Relaxed structures from a DFT study of CH3C(O)CHC(CH2)O adsorbed on Co/Si-terminated CoSi(100)

They can include metastable forms and reference structures, such as a clean host or a free molecule. Learned potentials proposed many of the starting structures, and made any amorphous part.

A slab (C5Co48H6O2Si48), relaxed in rev-vdW-DF2 with the first 48 atoms held:
109
Lattice="12.4992 0 0 -3.1248 9.3744 0 0 0 25" pbc="T T F"
Co 0 2.219 6
Co 6.25 2.219 6
Co 3.125 5.344 6
Co 9.374 5.344 6
Co 0 8.469 6
Co 6.25 8.469 6
Si 0.983 0 6.055
Si 7.232 0 6.055
Si 4.107 3.125 6.055
Si 10.357 3.125 6.055
Si 0.983 6.25 6.055
Si 7.232 6.25 6.055
Si 4.687 0.58 6.874
Si 10.937 0.58 6.874
Co 2.468 1.562 6.929
Co 8.718 1.562 6.929
Si 1.562 3.704 6.874
Si 7.812 3.704 6.874
Co -0.657 4.687 6.929
Co 5.593 4.687 6.929
Si -1.562 6.829 6.874
Si 4.687 6.829 6.874
Co 2.468 7.812 6.929
Co 8.718 7.812 6.929
Co 4.687 2.468 8.21
Co 10.937 2.468 8.21
Co 1.562 5.593 8.21
Co 7.812 5.593 8.21
Co -1.562 8.718 8.21
Co 4.687 8.718 8.21
Si 0.58 1.562 8.264
Si 6.829 1.562 8.264
Si 3.704 4.687 8.264
Si 9.954 4.687 8.264
Si 0.58 7.812 8.264
Si 6.829 7.812 8.264
Co 5.344 0 9.139
Co 11.594 0 9.139
Si 3.125 0.983 9.084
Si 9.374 0.983 9.084
Co 2.219 3.125 9.139
Co 8.469 3.125 9.139
Si 0 4.107 9.084
Si 6.25 4.107 9.084
Co -0.906 6.25 9.139
Co 5.344 6.25 9.139
Si 3.125 7.232 9.084
Si 9.374 7.232 9.084
Co 0.01 2.218 10.42
Co 6.26 2.217 10.425
Co 3.138 5.342 10.422
Co 9.39 5.358 10.429
Co 0.015 8.466 10.42
Co 6.266 8.476 10.418
Si 7.236 0.005 10.485
Si 4.107 3.122 10.495
Si 10.353 3.116 10.498
Si 0.985 6.243 10.493
Si 7.237 6.259 10.494
Si -2.148 9.365 10.502
Si 4.693 0.568 11.304
Si 10.953 0.572 11.314
Co 2.483 1.525 11.309
Co 8.734 1.531 11.338
Si 1.576 3.686 11.3
Si 7.817 3.705 11.291
Co -0.636 4.644 11.307
Co 5.602 4.668 11.304
Si -1.54 6.804 11.301
Si 4.695 6.819 11.298
Co 2.478 7.783 11.306
Co 8.738 7.785 11.373
Co 4.733 2.488 12.612
Co 10.96 2.484 12.61
Co 1.626 5.601 12.606
Co 7.867 5.625 12.594
Co -1.514 8.694 12.603
Co 4.732 8.731 12.573
Si 6.857 1.547 12.821
Si 0.618 7.795 12.848
Si 6.847 7.83 12.813
Si 0.604 1.53 12.852
Si 3.75 4.669 12.863
Si 9.986 4.693 12.862
Co 2.221 3.06 13.399
Co 8.458 3.104 13.36
Si 6.351 4.09 13.448
Co -0.848 6.164 13.379
Co 5.352 6.212 13.411
Co 2.221 9.321 13.408
Si 3.214 0.933 13.468
Si 0.109 4.026 13.456
Si 3.234 7.196 13.454
Co 8.494 9.315 13.452
Si 9.503 0.949 13.623
Si 9.54 7.14 13.624
O 9.028 0.72 15.269
O 9.072 7.179 15.272
C 12.059 0.221 15.44
C 8.292 8.337 15.399
H 0.642 0.225 15.581
H 11.517 1.064 15.873
C 6.959 8.071 15.943
H 3.778 8.722 16.008
C 5.903 8.928 15.96
H 6.856 7.109 16.449
C 4.635 8.688 16.706
H 4.644 7.722 17.226
H 7.602 0.119 17.441

A slab (C5Co48H6O2Si48), relaxed in rev-vdW-DF2 with the first 48 atoms held:
109
Lattice="12.4992 0 0 -3.1248 9.3744 0 0 0 25" pbc="T T F"
Co 0 2.219 6
Co 6.25 2.219 6
Co 3.125 5.344 6
Co 9.374 5.344 6
Co 0 8.469 6
Co 6.25 8.469 6
Si 0.983 0 6.055
Si 7.232 0 6.055
Si 4.107 3.125 6.055
Si 10.357 3.125 6.055
Si 0.983 6.25 6.055
Si 7.232 6.25 6.055
Si 4.687 0.58 6.874
Si 10.937 0.58 6.874
Co 2.468 1.562 6.929
Co 8.718 1.562 6.929
Si 1.562 3.704 6.874
Si 7.812 3.704 6.874
Co -0.657 4.687 6.929
Co 5.593 4.687 6.929
Si -1.562 6.829 6.874
Si 4.687 6.829 6.874
Co 2.468 7.812 6.929
Co 8.718 7.812 6.929
Co 4.687 2.468 8.21
Co 10.937 2.468 8.21
Co 1.562 5.593 8.21
Co 7.812 5.593 8.21
Co -1.562 8.718 8.21
Co 4.687 8.718 8.21
Si 0.58 1.562 8.264
Si 6.829 1.562 8.264
Si 3.704 4.687 8.264
Si 9.954 4.687 8.264
Si 0.58 7.812 8.264
Si 6.829 7.812 8.264
Co 5.344 0 9.139
Co 11.594 0 9.139
Si 3.125 0.983 9.084
Si 9.374 0.983 9.084
Co 2.219 3.125 9.139
Co 8.469 3.125 9.139
Si 0 4.107 9.084
Si 6.25 4.107 9.084
Co -0.906 6.25 9.139
Co 5.344 6.25 9.139
Si 3.125 7.232 9.084
Si 9.374 7.232 9.084
Co 0.005 2.232 10.432
Co 6.273 2.21 10.423
Co 3.157 5.347 10.403
Co 9.382 5.345 10.426
Co 0.01 8.467 10.408
Co 6.254 8.466 10.433
Si 0.977 0.004 10.471
Si 4.12 3.117 10.475
Si 10.356 3.137 10.517
Si 0.987 6.245 10.473
Si 7.232 6.248 10.5
Si 4.105 9.357 10.519
Si 4.718 0.559 11.31
Si 10.937 0.583 11.307
Co 2.483 1.535 11.276
Co 8.729 1.526 11.324
Si 1.574 3.678 11.281
Si 7.827 3.689 11.306
Co 5.618 4.65 11.302
Si -1.562 6.82 11.318
Si 4.698 6.814 11.31
Co 8.722 7.798 11.308
Co -0.668 4.684 11.389
Co 2.495 7.774 11.358
Co 1.593 5.543 12.522
Co 4.751 2.481 12.584
Co 10.991 2.502 12.638
Co 7.873 5.617 12.621
Co -1.531 8.775 12.575
Si 0.57 7.793 12.69
Co 4.716 8.703 12.666
Si 3.738 4.679 12.801
Si 6.842 1.492 12.88
Si 0.603 1.581 12.854
Si 10.003 4.699 12.889
Si 6.854 7.792 12.863
Si 3.212 0.942 13.402
Co 2.286 3.042 13.358
Co 8.464 3.069 13.405
Co 5.353 6.174 13.401
Co 8.457 9.339 13.417
Si 9.465 0.943 13.469
Si 6.359 4.049 13.451
Si 9.461 7.239 13.46
Co 2.14 9.273 13.511
Si 0.183 4.042 13.596
Co -0.919 6.306 13.554
Si 3.211 7.105 13.622
O 2.285 6.484 15.03
O 0.058 4.27 15.282
C -0.682 5.45 15.443
C 1.261 7.273 15.393
C -0.09 6.761 15.501
C 1.523 8.666 15.5
H 9.969 4.397 15.83
H 2.534 8.935 15.84
H -0.766 7.506 15.931
H 0.731 9.272 15.949
C 10.585 5.193 16.276
H 9.97 6.095 16.397
H -1.592 4.842 17.272

A slab (C5Co48H6O2Si48), relaxed in rev-vdW-DF2 with the first 48 atoms held:
109
Lattice="12.4992 0 0 -3.1248 9.3744 0 0 0 25" pbc="T T F"
Co 0 2.219 6
Co 6.25 2.219 6
Co 3.125 5.344 6
Co 9.374 5.344 6
Co 0 8.469 6
Co 6.25 8.469 6
Si 0.983 0 6.055
Si 7.232 0 6.055
Si 4.107 3.125 6.055
Si 10.357 3.125 6.055
Si 0.983 6.25 6.055
Si 7.232 6.25 6.055
Si 4.687 0.58 6.874
Si 10.937 0.58 6.874
Co 2.468 1.562 6.929
Co 8.718 1.562 6.929
Si 1.562 3.704 6.874
Si 7.812 3.704 6.874
Co -0.657 4.687 6.929
Co 5.593 4.687 6.929
Si -1.562 6.829 6.874
Si 4.687 6.829 6.874
Co 2.468 7.812 6.929
Co 8.718 7.812 6.929
Co 4.687 2.468 8.21
Co 10.937 2.468 8.21
Co 1.562 5.593 8.21
Co 7.812 5.593 8.21
Co -1.562 8.718 8.21
Co 4.687 8.718 8.21
Si 0.58 1.562 8.264
Si 6.829 1.562 8.264
Si 3.704 4.687 8.264
Si 9.954 4.687 8.264
Si 0.58 7.812 8.264
Si 6.829 7.812 8.264
Co 5.344 0 9.139
Co 11.594 0 9.139
Si 3.125 0.983 9.084
Si 9.374 0.983 9.084
Co 2.219 3.125 9.139
Co 8.469 3.125 9.139
Si 0 4.107 9.084
Si 6.25 4.107 9.084
Co -0.906 6.25 9.139
Co 5.344 6.25 9.139
Si 3.125 7.232 9.084
Si 9.374 7.232 9.084
Co 0.02 2.211 10.419
Co 6.254 2.219 10.424
Co 3.138 5.348 10.425
Co 9.406 5.357 10.411
Co 0.008 8.464 10.431
Co 6.268 8.472 10.418
Si 7.231 0.001 10.473
Si 4.103 3.129 10.503
Si 10.362 3.113 10.481
Si 0.986 6.246 10.501
Si 7.242 6.263 10.468
Si -2.147 9.361 10.517
Si 4.691 0.567 11.308
Si 10.961 0.561 11.318
Co 2.478 1.522 11.325
Co 8.724 1.535 11.303
Si 1.578 3.688 11.302
Si 7.816 3.691 11.277
Co -0.63 4.646 11.299
Co 5.585 4.69 11.328
Si -1.542 6.812 11.309
Si 4.702 6.815 11.331
Co 2.483 7.782 11.322
Co 8.743 7.79 11.381
Co 7.864 5.586 12.515
Co 4.722 2.489 12.62
Co 10.955 2.452 12.581
Co 1.639 5.607 12.621
Co 4.718 8.754 12.566
Si 6.83 7.836 12.738
Co -1.528 8.695 12.653
Si 6.843 1.551 12.827
Si 9.989 4.661 12.81
Si 0.593 1.514 12.873
Si 3.769 4.688 12.906
Si 0.611 7.786 12.863
Co 2.218 3.068 13.398
Co 8.453 3.084 13.354
Si 0.102 4.035 13.438
Si 6.354 4.08 13.444
Co -0.878 6.163 13.39
Co 2.218 9.319 13.417
Si 3.214 0.929 13.473
Co 5.412 6.227 13.532
Si 3.251 7.212 13.488
Co 8.447 9.327 13.543
Si 9.396 0.933 13.555
Si 9.485 7.088 13.62
O 8.673 6.503 15.1
O 9.36 0.733 15.268
C 10.738 0.613 15.474
C 7.699 7.381 15.452
C 8.242 8.729 15.529
C 6.38 6.957 15.587
H 11.057 2.733 15.673
H 6.226 5.891 15.787
H 9.259 8.743 15.938
H 5.661 7.667 15.993
H -0.064 1.729 16.226
C 11.34 1.796 16.173
H 10.933 1.828 17.199

A slab (C5Co48H6O2Si48), relaxed in rev-vdW-DF2 with the first 48 atoms held:
109
Lattice="12.4992 0 0 -3.1248 9.3744 0 0 0 25" pbc="T T F"
Co 0 2.219 6
Co 6.25 2.219 6
Co 3.125 5.344 6
Co 9.374 5.344 6
Co 0 8.469 6
Co 6.25 8.469 6
Si 0.983 0 6.055
Si 7.232 0 6.055
Si 4.107 3.125 6.055
Si 10.357 3.125 6.055
Si 0.983 6.25 6.055
Si 7.232 6.25 6.055
Si 4.687 0.58 6.874
Si 10.937 0.58 6.874
Co 2.468 1.562 6.929
Co 8.718 1.562 6.929
Si 1.562 3.704 6.874
Si 7.812 3.704 6.874
Co -0.657 4.687 6.929
Co 5.593 4.687 6.929
Si -1.562 6.829 6.874
Si 4.687 6.829 6.874
Co 2.468 7.812 6.929
Co 8.718 7.812 6.929
Co 4.687 2.468 8.21
Co 10.937 2.468 8.21
Co 1.562 5.593 8.21
Co 7.812 5.593 8.21
Co -1.562 8.718 8.21
Co 4.687 8.718 8.21
Si 0.58 1.562 8.264
Si 6.829 1.562 8.264
Si 3.704 4.687 8.264
Si 9.954 4.687 8.264
Si 0.58 7.812 8.264
Si 6.829 7.812 8.264
Co 5.344 0 9.139
Co 11.594 0 9.139
Si 3.125 0.983 9.084
Si 9.374 0.983 9.084
Co 2.219 3.125 9.139
Co 8.469 3.125 9.139
Si 0 4.107 9.084
Si 6.25 4.107 9.084
Co -0.906 6.25 9.139
Co 5.344 6.25 9.139
Si 3.125 7.232 9.084
Si 9.374 7.232 9.084
Co 0.024 2.213 10.419
Co 6.268 2.23 10.428
Co 3.139 5.343 10.425
Co 9.385 5.335 10.422
Co 0.011 8.462 10.427
Co 6.265 8.48 10.427
Si 7.238 0.008 10.486
Si 4.112 3.128 10.493
Si 10.364 3.118 10.479
Si 0.985 6.245 10.495
Si 7.225 6.243 10.487
Si -2.14 9.368 10.495
Si 4.694 0.567 11.299
Si 10.957 0.559 11.303
Co 2.489 1.534 11.309
Co 8.732 1.565 11.345
Si 1.575 3.695 11.305
Si 7.831 3.679 11.334
Co -0.633 4.653 11.3
Si -1.558 6.813 11.301
Si 4.704 6.828 11.314
Co 2.478 7.792 11.305
Co 8.729 7.774 11.305
Co 5.595 4.671 11.35
Co 4.746 2.473 12.601
Co 11.005 2.473 12.583
Co 1.616 5.619 12.624
Co 7.813 5.573 12.581
Co -1.524 8.722 12.614
Co 4.724 8.762 12.597
Si 0.617 1.53 12.843
Si 6.869 1.558 12.842
Si 3.737 4.67 12.838
Si 9.961 4.659 12.774
Si 6.846 7.769 12.843
Si 0.599 7.786 12.854
Co 2.217 3.07 13.408
Co -0.934 6.174 13.408
Si 3.226 7.214 13.438
Co 2.215 9.322 13.411
Co 8.468 9.299 13.408
Si 3.221 0.94 13.463
Si 9.496 0.905 13.47
Si 0.093 4.058 13.463
Co 5.335 6.2 13.494
Si 9.44 7.152 13.468
Co 8.529 3.03 13.551
Si 6.314 4.003 13.576
O 6.159 3.891 15.287
O 8.919 3.482 15.373
C 5.392 6.128 15.589
C 6.437 5.158 15.73
H 4.401 5.74 15.851
H 5.601 7.115 16.017
C 8.821 4.515 16.132
H -1.656 5.184 16.221
C 7.717 5.387 16.246
H 7.87 6.307 16.813
C 10.069 4.818 16.921
H 10.457 3.892 17.368
H 9.907 5.573 17.7

A slab (C5Co48H6O2Si48), relaxed in rev-vdW-DF2 with the first 48 atoms held:
109
Lattice="12.4992 0 0 -3.1248 9.3744 0 0 0 25" pbc="T T F"
Co 0 2.219 6
Co 6.25 2.219 6
Co 3.125 5.344 6
Co 9.374 5.344 6
Co 0 8.469 6
Co 6.25 8.469 6
Si 0.983 0 6.055
Si 7.232 0 6.055
Si 4.107 3.125 6.055
Si 10.357 3.125 6.055
Si 0.983 6.25 6.055
Si 7.232 6.25 6.055
Si 4.687 0.58 6.874
Si 10.937 0.58 6.874
Co 2.468 1.562 6.929
Co 8.718 1.562 6.929
Si 1.562 3.704 6.874
Si 7.812 3.704 6.874
Co -0.657 4.687 6.929
Co 5.593 4.687 6.929
Si -1.562 6.829 6.874
Si 4.687 6.829 6.874
Co 2.468 7.812 6.929
Co 8.718 7.812 6.929
Co 4.687 2.468 8.21
Co 10.937 2.468 8.21
Co 1.562 5.593 8.21
Co 7.812 5.593 8.21
Co -1.562 8.718 8.21
Co 4.687 8.718 8.21
Si 0.58 1.562 8.264
Si 6.829 1.562 8.264
Si 3.704 4.687 8.264
Si 9.954 4.687 8.264
Si 0.58 7.812 8.264
Si 6.829 7.812 8.264
Co 5.344 0 9.139
Co 11.594 0 9.139
Si 3.125 0.983 9.084
Si 9.374 0.983 9.084
Co 2.219 3.125 9.139
Co 8.469 3.125 9.139
Si 0 4.107 9.084
Si 6.25 4.107 9.084
Co -0.906 6.25 9.139
Co 5.344 6.25 9.139
Si 3.125 7.232 9.084
Si 9.374 7.232 9.084
Co 0.032 2.233 10.411
Co 6.263 2.224 10.425
Co 3.133 5.34 10.432
Co 9.392 5.348 10.418
Co 0.02 8.461 10.419
Co 6.254 8.469 10.424
Si 7.228 0.004 10.503
Si 4.111 3.121 10.501
Si 10.366 3.138 10.469
Si 0.978 6.236 10.517
Si 7.231 6.251 10.473
Si -2.137 9.363 10.481
Si 4.703 0.564 11.301
Si 10.941 0.567 11.277
Co 2.495 1.522 11.299
Co 8.71 1.566 11.328
Si 1.582 3.687 11.309
Si 7.827 3.691 11.332
Co 5.608 4.657 11.323
Si -1.539 6.811 11.318
Si 4.691 6.817 11.308
Co 2.478 7.772 11.325
Co 8.723 7.785 11.303
Co -0.632 4.666 11.382
Co 10.99 2.462 12.515
Co 4.764 2.482 12.621
Co 7.843 5.63 12.566
Co -1.544 8.703 12.58
Co 4.722 8.739 12.62
Si 9.955 4.711 12.739
Co 1.597 5.571 12.653
Si 0.615 1.537 12.811
Si 6.843 7.802 12.827
Si 6.894 1.564 12.906
Si 3.736 4.662 12.864
Si 0.593 7.765 12.872
Si 3.226 0.91 13.438
Si 9.479 0.956 13.444
Co 2.247 3.039 13.39
Co 5.343 6.195 13.417
Co 2.218 9.318 13.398
Co 8.453 9.335 13.354
Co 8.538 3.103 13.533
Si 6.376 4.088 13.488
Co -0.928 6.205 13.543
Si 3.214 7.179 13.473
Si 0.112 3.965 13.62
Si 9.396 7.184 13.554
O -0.698 3.385 15.103
O 9.359 6.985 15.267
C 10.827 4.263 15.453
C -1.13 5.611 15.53
C -1.761 6.868 15.474
C 9.509 3.838 15.586
H -1.448 8.989 15.668
H 9.357 2.772 15.787
H -0.113 5.628 15.938
H 8.788 4.547 15.994
H -0.068 7.99 16.228
C -1.164 8.054 16.171
H -1.573 8.087 17.196
